Relaxed structures: NaHf2N3

The amount of O in NaHf2N3 was varied, by putting it in place of one N atom (3-fold site) in cells of 54, 24 and 12 atoms. In each cell the atoms and the lattice relaxed.

NaHf2N3 (P-3m1), relaxed in optB88-vdW (VASP):
{"group": "P-3m1", "cell": {"a": 3.244, "c": 8.309}, "sites": [["Hf", "2d", "1/3", "2/3", 0.6712], ["N", "1b", 0, 0, 0.5], ["N", "2d", "1/3", "2/3", 0.2112], ["Na", "1a", 0, 0, 0]]}

NaHf2N3 (P-3m1), relaxed in GAM (VASP):
{"group": "P-3m1", "cell": {"a": 3.251, "c": 8.423}, "sites": [["Hf", "2d", "1/3", "2/3", 0.6699], ["N", "1b", 0, 0, 0.5], ["N", "2d", "1/3", "2/3", 0.2151], ["Na", "1a", 0, 0, 0]]}

NaHf2N3 (P-3m1), relaxed in r2SCAN+rVV10 (our DFT code):
{"group": "P-3m1", "cell": {"a": 3.231, "c": 8.272}, "sites": [["Hf", "2d", "1/3", "2/3", 0.6715], ["N", "1b", 0, 0, 0.5], ["N", "2d", "1/3", "2/3", 0.211], ["Na", "1a", 0, 0, 0]]}

O substituting for N (3-fold site) in NaHf2N3 (P-3m1), 3.7% O, relaxed in r2SCAN (our DFT code):
{"group": "R3m", "cell": {"a": 9.704, "c": 24.907}, "sites": [["Hf", "3a", 0, 0, 0.2205], ["Hf", "3a", 0, 0, 0.5549], ["Hf", "3a", 0, 0, 0.8877], ["Hf", "9b", 0.1048, 0.5524, 0.9992], ["Hf", "9b", 0.111, 0.2221, 0.0013], ["Hf", "9b", 0.1111, 0.2222, 0.6686], ["Hf", "18c", 0, 0.333, 0.8873], ["N", "3a", 0, 0, 0.0406], ["N", "3a", 0, 0, 0.708], ["N", "9b", 0.1106, 0.2213, 0.5149], ["N", "9b", 0.1109, 0.5554, 0.848], ["N", "9b", 0.1111, 0.5555, 0.5149], ["N", "9b", 0.2207, 0.1104, 0.2782], ["N", "9b", 0.2213, 0.4425, 0.2786], ["N", "9b", 0.2221, 0.4441, 0.6113], ["N", "18c", 0.0006, 0.3317, 0.3741], ["Na", "9b", 0.2218, 0.4435, 0.1114], ["Na", "9b", 0.2218, 0.1109, 0.1111], ["Na", "9b", 0.2222, 0.1111, 0.7779], ["O", "3a", 0, 0, 0.374]]}

O substituting for N (3-fold site) in NaHf2N3 (P-3m1), 3.7% O, relaxed in PBEsol (our DFT code):
{"group": "R3m", "cell": {"a": 9.66, "c": 24.838}, "sites": [["Hf", "3a", 0, 0, 0.112], ["Hf", "3a", 0, 0, 0.4447], ["Hf", "3a", 0, 0, 0.7792], ["Hf", "9b", 0.2192, 0.4385, 0.3344], ["Hf", "9b", 0.2221, 0.111, 0.9991], ["Hf", "9b", 0.2222, 0.4444, 0.9985], ["Hf", "18c", 0.0004, 0.3337, 0.779], ["N", "3a", 0, 0, 0.292], ["N", "3a", 0, 0, 0.9594], ["N", "9b", 0.1094, 0.5547, 0.0548], ["N", "9b", 0.1104, 0.2208, 0.7219], ["N", "9b", 0.1109, 0.5554, 0.7221], ["N", "9b", 0.2213, 0.1107, 0.4851], ["N", "9b", 0.2221, 0.4442, 0.4854], ["N", "9b", 0.2222, 0.4444, 0.8184], ["N", "18c", 0.0022, 0.3349, 0.2925], ["Na", "9b", 0.1098, 0.5549, 0.2218], ["Na", "9b", 0.1109, 0.2219, 0.8889], ["Na", "9b", 0.1111, 0.2221, 0.2221], ["O", "3a", 0, 0, 0.6261]]}

O substituting for N (3-fold site) in NaHf2N3 (P-3m1), 3.7% O, relaxed in GAM (VASP):
{"group": "R3m", "cell": {"a": 9.745, "c": 25.235}, "sites": [["Hf", "3a", 0, 0, 0.2209], ["Hf", "3a", 0, 0, 0.5554], ["Hf", "3a", 0, 0, 0.8881], ["Hf", "9b", 0.1037, 0.5519, 0.9987], ["Hf", "9b", 0.111, 0.222, 0.0008], ["Hf", "9b", 0.1111, 0.2221, 0.6682], ["Hf", "18c", 0.0002, 0.333, 0.8877], ["N", "3a", 0, 0, 0.0396], ["N", "3a", 0, 0, 0.7071], ["N", "9b", 0.1106, 0.2213, 0.516], ["N", "9b", 0.1109, 0.5555, 0.8489], ["N", "9b", 0.111, 0.5555, 0.5159], ["N", "9b", 0.2207, 0.1103, 0.2783], ["N", "9b", 0.2211, 0.4422, 0.2787], ["N", "9b", 0.2221, 0.4442, 0.6112], ["N", "18c", 0.0006, 0.3319, 0.3731], ["Na", "9b", 0.2218, 0.1109, 0.1111], ["Na", "9b", 0.222, 0.4439, 0.1113], ["Na", "9b", 0.2222, 0.4444, 0.4445], ["O", "3a", 0, 0, 0.3734]]}

O substituting for N (3-fold site) in NaHf2N3 (P-3m1), 3.7% O, relaxed in r2SCAN+rVV10 (our DFT code):
{"group": "R3m", "cell": {"a": 9.682, "c": 24.775}, "sites": [["Hf", "3a", 0, 0, 0.1125], ["Hf", "3a", 0, 0, 0.4452], ["Hf", "3a", 0, 0, 0.7796], ["Hf", "9b", 0.2192, 0.4383, 0.3339], ["Hf", "9b", 0.2221, 0.111, 0.9986], ["Hf", "9b", 0.2222, 0.1111, 0.3313], ["Hf", "18c", 0.0004, 0.3337, 0.7795], ["N", "3a", 0, 0, 0.2915], ["N", "3a", 0, 0, 0.9589], ["N", "9b", 0.1093, 0.5546, 0.0548], ["N", "9b", 0.1103, 0.2207, 0.7218], ["N", "9b", 0.1108, 0.5554, 0.722], ["N", "9b", 0.2213, 0.1106, 0.4855], ["N", "9b", 0.2221, 0.4442, 0.4858], ["N", "9b", 0.2222, 0.4444, 0.8189], ["N", "18c", 0.0022, 0.335, 0.2921], ["Na", "9b", 0.1106, 0.5553, 0.222], ["Na", "9b", 0.1109, 0.2219, 0.8889], ["Na", "9b", 0.1111, 0.5555, 0.8888], ["O", "3a", 0, 0, 0.6255]]}

O substituting for N (3-fold site) in NaHf2N3 (P-3m1), 3.7% O, relaxed in HSE06 (our DFT code):
{"group": "R3m", "cell": {"a": 9.708, "c": 24.967}, "sites": [["Hf", "3a", 0, 0, 0.1127], ["Hf", "3a", 0, 0, 0.4456], ["Hf", "3a", 0, 0, 0.7782], ["Hf", "9b", 0.2191, 0.4382, 0.6676], ["Hf", "9b", 0.2221, 0.111, 0.3322], ["Hf", "9b", 0.2222, 0.1111, 0.665], ["Hf", "18c", 0.0004, 0.3337, 0.1126], ["N", "3a", 0, 0, 0.2932], ["N", "3a", 0, 0, 0.6258], ["N", "9b", 0.1094, 0.5547, 0.3881], ["N", "9b", 0.1104, 0.2208, 0.0552], ["N", "9b", 0.1108, 0.5554, 0.0554], ["N", "9b", 0.2214, 0.1107, 0.818], ["N", "9b", 0.2221, 0.4442, 0.8183], ["N", "9b", 0.2222, 0.4444, 0.1514], ["N", "18c", 0.0023, 0.335, 0.6263], ["Na", "9b", 0.1093, 0.5546, 0.5551], ["Na", "9b", 0.1109, 0.2219, 0.2222], ["Na", "9b", 0.1111, 0.2222, 0.5555], ["O", "3a", 0, 0, 0.9601]]}

O substituting for N (3-fold site) in NaHf2N3 (P-3m1), 8.33% O, relaxed in r2SCAN (our DFT code):
{"group": "P3m1", "cell": {"a": 6.46, "c": 8.292}, "sites": [["Hf", "1a", 0, 0, 0.3302], ["Hf", "1b", "1/3", "2/3", 0.6688], ["Hf", "3d", 0.0004, 0.5002, 0.3289], ["Hf", "3d", 0.3408, 0.1704, 0.6659], ["N", "1b", "1/3", "2/3", 0.2101], ["N", "1c", "2/3", "1/3", 0.5034], ["N", "3d", 0.1652, 0.3303, 0.5023], ["N", "3d", 0.3334, 0.1667, 0.21], ["N", "3d", 0.5006, 0.0012, 0.7899], ["Na", "1c", "2/3", "1/3", 0.0003], ["Na", "3d", 0.1677, 0.3354, 0.0009], ["O", "1a", 0, 0, 0.7937]]}

O substituting for N (3-fold site) in NaHf2N3 (P-3m1), 8.33% O, relaxed in PBEsol (our DFT code):
{"group": "P3m1", "cell": {"a": 6.431, "c": 8.27}, "sites": [["Hf", "1a", 0, 0, 0.3307], ["Hf", "1b", "1/3", "2/3", 0.6682], ["Hf", "3d", 0.0003, 0.5002, 0.3301], ["Hf", "3d", 0.3403, 0.1702, 0.6648], ["N", "1b", "1/3", "2/3", 0.2102], ["N", "1c", "2/3", "1/3", 0.5031], ["N", "3d", 0.1653, 0.3307, 0.5021], ["N", "3d", 0.3333, 0.1667, 0.21], ["N", "3d", 0.5006, 0.0013, 0.7897], ["Na", "1c", "2/3", "1/3", 0.0003], ["Na", "3d", 0.1679, 0.3357, 0.0013], ["O", "1a", 0, 0, 0.7932]]}

O substituting for N (3-fold site) in NaHf2N3 (P-3m1), 8.33% O, relaxed in GAM (VASP):
{"group": "P3m1", "cell": {"a": 6.489, "c": 8.398}, "sites": [["Hf", "1a", 0, 0, 0.3315], ["Hf", "1b", "1/3", "2/3", 0.6668], ["Hf", "3d", 0.0006, 0.5003, 0.3301], ["Hf", "3d", 0.3421, 0.1711, 0.6643], ["N", "1b", "1/3", "2/3", 0.2127], ["N", "1c", "2/3", "1/3", 0.5036], ["N", "3d", 0.1651, 0.3303, 0.5025], ["N", "3d", 0.3334, 0.1667, 0.2132], ["N", "3d", 0.5006, 0.0012, 0.7867], ["Na", "1c", "2/3", "1/3", 0.0002], ["Na", "3d", 0.1674, 0.3348, 0.0009], ["O", "1a", 0, 0, 0.792]]}

O substituting for N (3-fold site) in NaHf2N3 (P-3m1), 8.33% O, relaxed in r2SCAN+rVV10 (our DFT code):
{"group": "P3m1", "cell": {"a": 6.445, "c": 8.248}, "sites": [["Hf", "1a", 0, 0, 0.3298], ["Hf", "1b", "1/3", "2/3", 0.6693], ["Hf", "3d", 0.0004, 0.5002, 0.3285], ["Hf", "3d", 0.3406, 0.1703, 0.6664], ["N", "1b", "1/3", "2/3", 0.2089], ["N", "1c", "2/3", "1/3", 0.5033], ["N", "3d", 0.1652, 0.3304, 0.5023], ["N", "3d", 0.3333, 0.1667, 0.2086], ["N", "3d", 0.5006, 0.0012, 0.7912], ["Na", "1c", "2/3", "1/3", 0.0003], ["Na", "3d", 0.1675, 0.3351, 0.0007], ["O", "1a", 0, 0, 0.7951]]}

O substituting for N (3-fold site) in NaHf2N3 (P-3m1), 8.33% O, relaxed in HSE06 (our DFT code):
{"group": "P3m1", "cell": {"a": 6.461, "c": 8.313}, "sites": [["Hf", "1a", 0, 0, 0.3307], ["Hf", "1b", "1/3", "2/3", 0.668], ["Hf", "3d", 0.0003, 0.5002, 0.3294], ["Hf", "3d", 0.3407, 0.1704, 0.6654], ["N", "1b", "1/3", "2/3", 0.2112], ["N", "1c", "2/3", "1/3", 0.5033], ["N", "3d", 0.1653, 0.3305, 0.5023], ["N", "3d", 0.3333, 0.1667, 0.2111], ["N", "3d", 0.5007, 0.0013, 0.7887], ["Na", "1c", "2/3", "1/3", 0.0003], ["Na", "3d", 0.1682, 0.3364, 0.0015], ["O", "1a", 0, 0, 0.7915]]}

O substituting for N (3-fold site) in NaHf2N3 (P-3m1), 16.7% O, relaxed in r2SCAN (our DFT code):
12
Lattice="1.6111 -2.7904 0 1.6111 2.7904 0 0 0 16.5492" pbc="T T T"
Na 0 0 0.035
N 1.611 0.93 1.747
Hf 1.611 -0.93 2.756
N 0 0 4.202
Hf 1.611 0.93 5.447
O 1.611 -0.93 6.649
Na 0 0 8.271
N 1.611 0.93 9.973
Hf 1.611 -0.93 10.969
N 0 0 12.375
Hf 1.611 0.93 13.817
N 1.611 -0.93 14.779

O substituting for N (3-fold site) in NaHf2N3 (P-3m1), 16.7% O, relaxed in PBEsol (our DFT code):
12
Lattice="1.6037 -2.7777 0 1.6037 2.7777 0 0 0 16.5175" pbc="T T T"
Na 0 0 0.035
N 1.604 0.926 1.74
Hf 1.604 -0.926 2.757
N 0 0 4.186
Hf 1.604 0.926 5.429
O 1.604 -0.926 6.628
Na 0 0 8.265
N 1.604 0.926 9.958
Hf 1.604 -0.926 10.961
N 0 0 12.353
Hf 1.604 0.926 13.784
N 1.604 -0.926 14.751

O substituting for N (3-fold site) in NaHf2N3 (P-3m1), 16.7% O, relaxed in optB88-vdW (VASP):
12
Lattice="1.614 -2.7955 0 1.614 2.7955 0 0 0 16.5477" pbc="T T T"
Na 0 0 0.033
N 1.614 0.932 1.738
Hf 1.614 -0.932 2.753
N 0 0 4.198
Hf 1.614 0.932 5.448
O 1.614 -0.932 6.65
Na 0 0 8.273
N 1.614 0.932 9.968
Hf 1.614 -0.932 10.97
N 0 0 12.376
Hf 1.614 0.932 13.818
N 1.614 -0.932 14.788

O substituting for N (3-fold site) in NaHf2N3 (P-3m1), 16.7% O, relaxed in GAM (VASP):
12
Lattice="1.619 -2.8041 0 1.619 2.8041 0 0 0 16.774" pbc="T T T"
Na 0 0 0.036
N 1.619 0.935 1.79
Hf 1.619 -0.935 2.803
N 0 0 4.258
Hf 1.619 0.935 5.491
O 1.619 -0.935 6.711
Na 0 0 8.392
N 1.619 0.935 10.142
Hf 1.619 -0.935 11.134
N 0 0 12.547
Hf 1.619 0.935 13.998
N 1.619 -0.935 14.956

O substituting for N (3-fold site) in NaHf2N3 (P-3m1), 16.7% O, relaxed in r2SCAN+rVV10 (our DFT code):
12
Lattice="1.6073 -2.7838 0 1.6073 2.7838 0 0 0 16.4617" pbc="T T T"
Na 0 0 0.034
N 1.607 0.928 1.727
Hf 1.607 -0.928 2.738
N 0 0 4.179
Hf 1.607 0.928 5.424
O 1.607 -0.928 6.625
Na 0 0 8.224
N 1.607 0.928 9.91
Hf 1.607 -0.928 10.908
N 0 0 12.31
Hf 1.607 0.928 13.748
N 1.607 -0.928 14.713

O substituting for N (3-fold site) in NaHf2N3 (P-3m1), 16.7% O, relaxed in LDA (SIESTA):
12
Lattice="1.5898 -2.7536 0 1.5898 2.7536 0 0 0 16.2789" pbc="T T T"
Na 0 0 0.031
N 1.59 0.918 1.703
Hf 1.59 -0.918 2.713
N 0 0 4.129
Hf 1.59 0.918 5.365
O 1.59 -0.918 6.549
Na 0 0 8.136
N 1.59 0.918 9.796
Hf 1.59 -0.918 10.792
N 0 0 12.174
Hf 1.59 0.918 13.591
N 1.59 -0.918 14.555
